Relaxed crystal structures

Li3SbTe3 (P213), relaxed in r2SCAN+D4:
{"group": "P2_13", "cell": {"a": 9.072}, "sites": [["Sb", "4a", 0.2947, 0.2947, 0.2947], ["Li", "4a", 0.5722, 0.5722, 0.5722], ["Li", "4a", 0.8733, 0.8733, 0.8733], ["Li", "4a", 0.0698, 0.0698, 0.0698], ["Te", "12b", 0.9956, 0.2515, 0.3659]]}

Fr3SbTe3 (P213), relaxed in r2SCAN+D4:
{"group": "P2_13", "cell": {"a": 11.419}, "sites": [["Sb", "4a", 0.2775, 0.2775, 0.2775], ["Fr", "4a", 0.5733, 0.5733, 0.5733], ["Fr", "4a", 0.8217, 0.8217, 0.8217], ["Fr", "4a", 0.0642, 0.0642, 0.0642], ["Te", "12b", 0.0461, 0.2542, 0.3555]]}

Fr3SbTe3 (R3m), relaxed in r2SCAN+D4:
{"group": "R3m", "cell": {"a": 12.223, "c": 7.977}, "sites": [["Sb", "3a", 0, 0, 0], ["Te", "9b", 0.12, 0.88, 0.8567], ["Fr", "9b", 0.136, 0.864, 0.3621]]}

Li3SbTe3 (Pna21), relaxed in r2SCAN+D4:
{"group": "Pna2_1", "cell": {"a": 8.786, "b": 7.691, "c": 11.59}, "sites": [["Li", "4a", 0.0594, 0.0364, 0], ["Li", "4a", 0.1203, 0.3235, 0.4487], ["Li", "4a", 0.2425, 0.3546, 0.1475], ["Sb", "4a", 0.2397, 0.3703, 0.7665], ["Te", "4a", 0.0354, 0.1321, 0.2618], ["Te", "4a", 0.1438, 0.6796, 0.4522], ["Te", "4a", 0.1539, 0.6785, 0.0779]]}

Li3SbTe3 (Pna21), relaxed in r2SCAN:
{"group": "Pna2_1", "cell": {"a": 8.936, "b": 7.713, "c": 11.675}, "sites": [["Li", "4a", 0.0658, 0.0418, 0], ["Li", "4a", 0.1163, 0.3245, 0.449], ["Li", "4a", 0.2475, 0.3594, 0.1456], ["Sb", "4a", 0.2427, 0.3735, 0.7651], ["Te", "4a", 0.0391, 0.1371, 0.2581], ["Te", "4a", 0.1424, 0.6833, 0.4496], ["Te", "4a", 0.1561, 0.6835, 0.076]]}

Al3SbTe3 (Pmm2), relaxed in r2SCAN+D4:
{"group": "Pmm2", "cell": {"a": 4.236, "b": 8.489, "c": 6.098}, "sites": [["Al", "1b", 0, 0.5, 0], ["Al", "2h", 0.5, 0.2403, 0.5063], ["Sb", "1d", 0.5, 0.5, 0.2597], ["Te", "1c", 0.5, 0, 0.2543], ["Te", "2g", 0, 0.2342, 0.7764]]}

Fr5SbTe4 (Cm), relaxed in r2SCAN+D4:
{"group": "Cm", "cell": {"a": 8.741, "b": 15.366, "c": 10.238, "beta": 95.86}, "sites": [["Sb", "2a", 0.038, 0, 0.113], ["Te", "2a", 0.735, 0, 0.0013], ["Te", "4b", 0.1568, 0.1433, -0.0099], ["Te", "2a", 0.5635, 0, 0.5145], ["Fr", "4b", 0.0393, 0.3416, 0.2304], ["Fr", "2a", 0.9712, 0, 0.6912], ["Fr", "4b", 0.9957, 0.3407, 0.7778]]}

Fr5SbTe4 (P1), relaxed in r2SCAN+D4:
{"group": "P1", "cell": {"a": 7.773, "b": 8.836, "c": 10.222, "alpha": 72.9, "beta": 76.31, "gamma": 65.59}, "sites": [["Fr", "1a", 0, 0, 0], ["Fr", "1a", 0.1197, 0.0302, 0.3968], ["Fr", "1a", 0.2577, 0.4425, 0.0794], ["Fr", "1a", 0.3954, 0.3779, 0.5482], ["Fr", "1a", 0.7275, 0.6886, 0.7779], ["Sb", "1a", 0.6218, 0.6901, 0.2779], ["Te", "1a", 0.2268, 0.7319, 0.7298], ["Te", "1a", 0.5101, 0.9673, 0.0568], ["Te", "1a", 0.7463, 0.401, 0.1702], ["Te", "1a", 0.9391, 0.6854, 0.3643]]}

Fr3SbTe3 (Pnma), relaxed in r2SCAN+D4:
{"group": "Pnma", "cell": {"a": 10.825, "b": 12.409, "c": 10.995}, "sites": [["Sb", "4c", 0.2818, 0.25, 0.6219], ["Te", "4c", 0.5348, 0.25, 0.571], ["Te", "8d", 0.1883, 0.0701, 0.5023], ["Fr", "4c", 0.8881, 0.25, 0.5393], ["Fr", "8d", -0.0067, 1.041, 0.1942]]}

Fr3SbTe3 (Pnma), relaxed in r2SCAN+D4:
{"group": "Pnma", "cell": {"a": 10.72, "b": 12.864, "c": 10.765}, "sites": [["Sb", "4c", 0.2946, 0.25, 0.4327], ["Te", "4c", 0.519, 0.25, 0.5648], ["Te", "8d", 0.1717, 0.0761, 0.5225], ["Fr", "4c", 0.8728, 0.25, 0.5973], ["Fr", "8d", 0.0255, 0.0315, 0.1939]]}

Fr3SbTe3 (C2/c), relaxed in r2SCAN+D4:
{"group": "C2/c", "cell": {"a": 18.01, "b": 14.534, "c": 10.731, "beta": 101.96}, "sites": [["Fr", "4e", 0, 0.0777, 0.25], ["Fr", "4e", 0, 0.3975, 0.25], ["Fr", "8f", 0.0988, 0.3144, 0.6518], ["Fr", "8f", 0.214, 0.0341, 0.6668], ["Sb", "8f", 0.1822, 0.2552, 0.0851], ["Te", "8f", 0.0771, 0.1394, 0.9362], ["Te", "8f", 0.1247, 0.43, 0.0021], ["Te", "8f", 0.1743, 0.2309, 0.3426]]}
